Relaxed crystal structures

Cu3Al (Fm-3m), relaxed in r2SCAN:
{"group": "Fm-3m", "cell": {"a": 5.782}, "sites": [["Cu", "8c", 0.25, 0.25, 0.25], ["Cu", "4a", 0, 0, 0], ["Al", "4b", 0.5, 0.5, 0.5]]}

Ni2ZnAl (Fm-3m), relaxed in r2SCAN:
{"group": "Fm-3m", "cell": {"a": 5.712}, "sites": [["Ni", "8c", 0.25, 0.25, 0.25], ["Zn", "4a", 0, 0, 0], ["Al", "4b", 0.5, 0.5, 0.5]]}
